Relaxed surfaces of Ba2La2MgZr3O12 (P1)

Miller indices refer to the conventional cell with roughly a = 5.9 Å, b = 5.8 Å, c = 8.3 Å, alpha = 90.0°, beta = 90.0°, gamma = 90.0°. A slab's termination, or an adsorbate's site, needn't be the most stable one. Unless it was free, the lattice is the bulk crystal's, which may come from another functional.

A (001) slab (4 Ba, 4 La, 2 Mg, 24 O and 6 Zr atoms), relaxed in r2SCAN with the first 16 atoms held:
40
Lattice="5.8081 0 0 0.0066 5.8784 0 0 0 30.6824" pbc="T T F"
O 0.6 3.005 12.108
O 4.101 4.165 13.717
O 4.411 1.396 13.811
Zr 0.014 2.977 14.125
Zr 2.916 5.851 14.127
O 1.535 1.534 14.415
O 1.212 4.668 14.532
O 5.542 2.734 16.15
O 3.479 5.812 16.163
La 0.096 0.318 16.348
Ba 2.915 2.996 16.265
O 1.248 4.664 17.869
O 1.576 1.54 18.013
Zr 2.934 5.828 18.239
Mg 0.035 2.975 18.25
O 4.454 1.346 18.464
O 5.624 2.574 7.844
O 3.427 5.837 7.936
Ba 2.997 3.023 7.988
La 5.716 0.433 8.237
O 1.195 4.705 9.635
O 1.694 1.661 9.821
Zr 2.885 5.827 9.929
Mg 0.062 3.006 9.986
O 4.539 1.28 10.181
O 4.072 4.106 10.294
La 2.954 2.699 11.894
Ba 5.799 5.778 12.016
O 2.64 0.13 12.067
O 4.121 4.167 18.67
O 2.655 0.093 20.339
La 3.076 2.76 20.292
O 0.564 2.963 20.31
Ba 0.017 5.809 20.254
O 4.42 1.472 22.026
O 4.306 4.281 21.981
Zr 0.168 2.921 22.22
Zr 2.919 5.834 22.291
O 1.609 1.535 22.535
O 1.436 4.494 22.588

A (001) slab (4 Ba, 4 La, 2 Mg, 24 O and 6 Zr atoms), relaxed in r2SCAN with the first 15 atoms held:
40
Lattice="5.8081 0 0 0.0066 5.8784 0 0 0 30.691" pbc="T T F"
O 1.552 1.542 12.196
Mg 0.01 2.977 12.434
Zr 2.91 5.829 12.423
O 4.43 1.348 12.647
O 4.096 4.164 12.808
La 2.961 2.718 14.355
Ba 5.797 5.797 14.417
O 2.611 0.134 14.503
O 0.6 3.005 14.541
O 4.411 1.396 16.244
O 4.101 4.165 16.15
Zr 0.014 2.977 16.558
Zr 2.916 5.851 16.56
O 1.535 1.534 16.848
O 1.212 4.668 16.966
O 4.263 4.295 8.063
O 4.481 1.369 8.189
Zr 3.029 0 8.398
Zr 5.789 2.992 8.448
O 1.497 1.464 8.632
O 1.357 4.557 8.709
La 0.132 0.24 10.404
O 5.544 2.825 10.357
Ba 2.89 2.983 10.417
O 3.433 5.823 10.355
O 1.228 4.664 12.025
O 5.56 2.747 18.598
Ba 2.916 3.01 18.645
O 3.463 5.79 18.598
La 0.088 0.32 18.801
O 1.224 4.701 20.42
O 1.697 1.622 20.488
Mg 5.78 2.945 20.702
Zr 2.985 5.794 20.732
O 4.643 1.165 20.811
O 4.073 4.075 21.056
La 2.664 2.654 22.433
Ba 0.042 5.684 22.698
O 2.724 0.272 22.757
O 0.56 3.024 22.783

A (110) slab (6 Ba, 6 La, 3 Mg, 36 O and 9 Zr atoms), relaxed in r2SCAN with the first 27 atoms held:
60
Lattice="8.2502 0 0 0.0185 8.2591 0 0 0 28.1811" pbc="T T F"
La 8.123 4.325 11.914
Ba 8.175 0.046 11.962
O 2.477 1.703 12.034
O 1.766 6.28 12.013
O 6.419 6.336 12
O 5.814 1.724 12.05
Ba 4.215 4.085 12.068
La 4.307 8.091 12.315
O 1.67 4.092 13.738
O 6.579 4.096 13.741
O 4.108 6.117 13.755
O 0.018 1.738 13.983
Zr 2.077 2.058 14.079
Zr 6.189 2.079 14.067
Zr 2.084 6.145 14.127
Mg 6.209 6.152 14.133
O 2.379 8.241 14.196
O 5.977 8.257 14.223
O 4.114 2.477 14.447
O 0.068 6.542 14.569
La 8.121 0.146 16.048
O 1.765 2.101 16.147
O 6.418 2.156 16.134
Ba 8.192 4.126 16.095
O 2.494 5.782 16.168
O 5.832 5.804 16.184
Ba 4.232 8.165 16.202
Ba 4.021 8.051 7.823
O 5.601 6.027 7.942
O 2.581 5.964 7.998
La 4.102 4.292 8.283
O 3.212 2.124 8.446
O 6.051 0.122 9.725
O 1.912 0.013 9.829
Zr 6.186 6.342 9.83
Zr 1.967 6.218 9.898
Zr 1.954 2.049 10.028
O 5.755 3.947 9.961
O 8.195 5.86 9.984
Mg 6.341 2.043 10.158
O 2.357 4.083 10.194
O 0.015 2.356 10.437
O 4.098 6.403 10.379
La 4.261 4.21 16.345
O 0.02 6.226 17.788
O 1.822 0.018 17.958
O 4.109 2.202 18.017
O 6.5 0.077 18.12
Mg 6.038 2.053 18.053
Zr 2.169 2.069 18.213
O 1.792 4.085 18.196
O 4.168 6.11 18.291
Zr 2.118 6.212 18.261
Zr 6.233 6.206 18.345
O 6.62 3.935 18.419
O 0.964 2.102 19.85
La 0.09 4.306 19.978
O 1.556 6.095 20.183
O 6.774 6.077 20.247
Ba 0.051 8.081 20.352

A (100) slab (4 Ba, 4 La, 2 Mg, 24 O and 6 Zr atoms), relaxed in r2SCAN with the first 16 atoms held:
40
Lattice="5.8081 0 0 -0.0243 8.2502 0 0 0 27.0571" pbc="T T F"
La 2.961 0.137 11.831
O 5.518 4.159 11.849
Mg 0.01 2.059 12.09
Ba 2.89 4.045 12.11
Zr -0.011 6.185 12.091
O 0.576 8.202 12.118
O 4.096 1.685 13.277
O 4.077 6.593 13.279
O 1.224 2.441 13.778
O 1.188 5.778 13.782
Ba 5.797 0.077 14.911
Zr 2.91 2.071 14.942
O 3.454 4.148 14.926
Zr 2.891 6.184 14.965
O 2.593 8.241 15.126
La 0.079 3.963 15.311
O 0.968 2.367 8.109
O 0.973 5.847 8.198
Ba 5.755 0.013 8.907
O 3.345 4.127 8.877
O 2.774 8.229 8.875
Zr 2.683 2.108 9.067
Zr 2.675 6.124 9.098
La 5.688 4.025 9.406
O 4.436 1.876 10.269
O 4.505 6.39 10.34
O 1.645 2.169 10.716
O 1.706 6.045 10.796
O 4.586 1.968 16.124
O 4.63 6.33 16.126
O 1.607 2.306 16.569
O 1.637 5.896 16.559
La 2.88 0.128 17.843
Mg 5.612 1.974 17.839
O 5.693 4.166 17.915
Zr 5.604 6.234 17.86
O 0.468 8.2 17.99
Ba 2.896 4.007 18.273
O 3.873 1.751 18.825
O 3.912 6.449 18.812

A (010) slab (4 Ba, 4 La, 2 Mg, 24 O and 6 Zr atoms), relaxed in r2SCAN with the first 16 atoms held:
40
Lattice="5.8784 0 0 -0.0018 8.2502 0 0 0 27.1156" pbc="T T F"
O 2.734 4.091 11.901
Zr 2.977 2.066 12.186
Mg 2.975 6.192 12.194
Ba 5.795 8.175 12.164
La 0.318 4.289 12.265
O 3.005 0.05 12.778
O 4.669 2.477 13.381
O 4.665 5.814 13.408
O 1.535 2.361 13.708
O 1.542 5.959 13.738
O 0.137 0.018 14.792
Zr 5.855 2.077 15.085
Ba 2.999 4.215 15.08
Zr 5.831 6.189 15.091
La 2.719 8.122 15.14
O 5.815 4.114 15.642
O 1.9 1.842 8.238
O 1.899 6.421 8.208
O 5.484 0.011 8.777
Zr 0.229 1.983 9.22
O 5.87 4.107 9.223
Ba 3.026 4.172 9.249
Zr 0.204 6.239 9.231
La 3.074 8.19 9.218
O 4.245 6.374 10.349
O 4.184 1.852 10.419
O 1.267 1.784 10.868
O 1.268 6.35 10.854
O 4.049 1.737 16.058
O 4.093 6.525 16.103
O 1.356 1.803 16.572
O 1.353 6.392 16.626
Zr 3.193 2.01 17.873
Mg 3.208 6.228 17.883
O 2.633 4.037 17.969
La 0.211 4.241 18.08
O 2.881 0.073 18.314
Ba 0.13 8.149 18.346
O 4.948 2.287 18.727
O 4.953 5.923 18.809

A (11-2) slab (8 Ba, 8 La, 4 Mg, 48 O and 12 Zr atoms), relaxed in r2SCAN with the first 32 atoms held:
80
Lattice="8.2591 0 0 0.0811 11.6913 0 0 0 27.1731" pbc="T T F"
O 0.087 2.95 11.549
O 0.113 9.058 11.93
Ba 0.103 0.096 12.037
Zr 2.105 2.908 12.052
Mg 6.291 2.963 12.09
La 4.034 5.678 12.083
Ba 0.054 5.756 12.073
O 4.263 8.24 12.101
Zr 2.209 8.804 12.087
Zr 6.296 8.771 12.051
La 4.356 0.329 12.153
O 4.187 2.859 12.322
O 2.571 10.538 13.239
O 6.33 1.21 13.309
O 2.027 4.532 13.352
O 6.62 7.249 13.439
O 6.254 10.013 13.734
O 1.711 1.71 13.789
O 6.64 4.147 13.807
O 1.817 7.691 13.825
O 4.266 5.879 14.466
O 4.211 0.296 14.847
Zr 2.135 0.009 14.968
Zr 6.307 0.042 15.004
Ba 4.283 3.025 14.954
Zr 6.284 5.837 14.969
Mg 2.211 5.892 15.008
La 8.213 8.607 15
Ba 4.233 8.685 14.99
O 0.183 11.169 15.018
La 0.277 3.258 15.07
O 0.107 5.788 15.239
O 6.301 3.995 8.183
O 1.801 7.696 8.207
O 6.521 9.803 8.187
O 1.752 1.977 8.349
O 4.226 11.685 8.849
Ba 4.191 8.83 8.892
Ba 4.081 2.775 8.972
O 4.211 6.046 8.994
La 8.196 2.77 9.166
Zr 2.101 6.036 9.216
La 0.163 9.032 9.239
Zr 6.2 11.507 9.208
Mg 2.111 0.21 9.315
O 0.133 5.442 9.264
Zr 6.239 5.61 9.256
O 0.081 11.581 9.334
O 6.12 1.603 10.298
O 6.573 7.604 10.265
O 2.24 9.912 10.319
O 2.49 4.31 10.513
O 2.119 7.012 10.939
O 5.925 10.496 10.94
O 5.951 4.751 10.995
O 2.439 1.136 11.064
O 6.672 1.81 16.114
O 6.308 7.541 16.143
O 2.227 4.161 16.182
O 2.423 10.054 16.189
O 2.051 1.219 16.692
O 5.978 4.632 16.781
O 2.422 7.142 16.811
O 6.08 10.602 16.751
O 0.167 8.863 17.69
O 4.209 2.544 17.814
Zr 6.317 2.729 17.837
Mg 6.323 8.649 17.811
Zr 2.264 8.975 17.828
Zr 2.257 3.223 17.885
La 4.26 11.654 17.925
O 0.116 3.13 17.972
Ba 0.121 6.02 17.995
La 4.414 6.205 18.024
O 4.29 8.78 18.034
Ba 0.139 11.608 17.992
O 6.168 1.079 18.873
O 2.594 4.8 18.941
O 6.228 6.935 18.919
O 2.42 10.699 18.912

A (-112) slab (8 Ba, 8 La, 4 Mg, 48 O and 12 Zr atoms), relaxed in r2SCAN with the first 32 atoms held:
80
Lattice="8.2683 0 0 0.1152 11.6602 0 0 0 27.2096" pbc="T T F"
O 0.109 8.72 11.561
O 8.278 2.635 11.91
Ba 8.313 11.575 12.048
Zr 2.126 2.934 12.055
Zr 6.211 2.906 12.086
O 4.171 3.461 12.104
Ba 0.095 5.918 12.095
La 4.478 6.062 12.069
Zr 2.122 8.713 12.092
Mg 6.323 8.76 12.06
La 4.13 11.426 12.11
O 4.189 8.799 12.323
O 5.845 1.182 13.232
O 2.047 10.423 13.323
O 6.387 7.104 13.382
O 1.757 4.387 13.466
O 2.17 1.658 13.743
O 6.578 4.044 13.828
O 1.772 7.563 13.789
O 6.758 9.968 13.832
O 4.193 5.802 14.483
O 4.209 11.377 14.832
Zr 6.21 0.016 14.976
O 8.255 0.543 15.026
Ba 4.18 3 15.017
La 0.294 3.144 14.99
Mg 2.139 5.842 14.982
Zr 6.207 5.795 15.013
La 8.214 8.508 15.031
Ba 4.13 8.657 14.969
Zr 2.142 11.648 15.007
O 8.273 5.881 15.244
O 1.827 1.832 8.227
O 6.599 3.936 8.234
O 2.033 7.692 8.214
O 6.587 9.73 8.256
Ba 4.059 2.771 8.91
O 4.159 5.636 8.927
O 4.292 11.626 8.945
Ba 4.25 8.789 9.02
La 0.089 2.608 9.203
Zr 6.299 5.608 9.209
Zr 2.151 6.006 9.221
O 8.282 6.215 9.245
La 0.209 8.858 9.2
Mg 2.135 0.158 9.315
Zr 6.261 11.428 9.28
O 8.246 -0.001 9.365
O 1.85 4.108 10.242
O 6.116 1.706 10.341
O 2.281 9.97 10.386
O 5.911 7.328 10.468
O 2.489 1.185 11.028
O 6.293 4.675 10.964
O 2.46 6.917 10.969
O 6.034 10.481 10.991
O 1.783 9.871 16.088
O 5.916 1.572 16.201
O 2.145 4.201 16.239
O 6.208 7.565 16.203
O 2.303 1.213 16.715
O 5.948 4.678 16.749
O 6.426 10.424 16.707
O 2.512 7.101 16.988
O 8.271 2.927 17.625
Mg 6.138 2.754 17.757
La 4.312 0.177 17.921
Zr 2.088 3.103 17.878
Zr 6.205 8.584 17.91
Zr 2.132 9.056 17.881
O 4.266 9.209 17.898
Ba 8.166 0.203 17.999
O 4.108 3.017 18.019
La 4.088 5.637 18.033
Ba 8.271 5.798 18.008
O 8.327 8.617 18.032
O 5.977 1.038 18.928
O 5.875 6.931 18.92
O 2.239 10.723 18.857
O 2.135 4.721 19.019
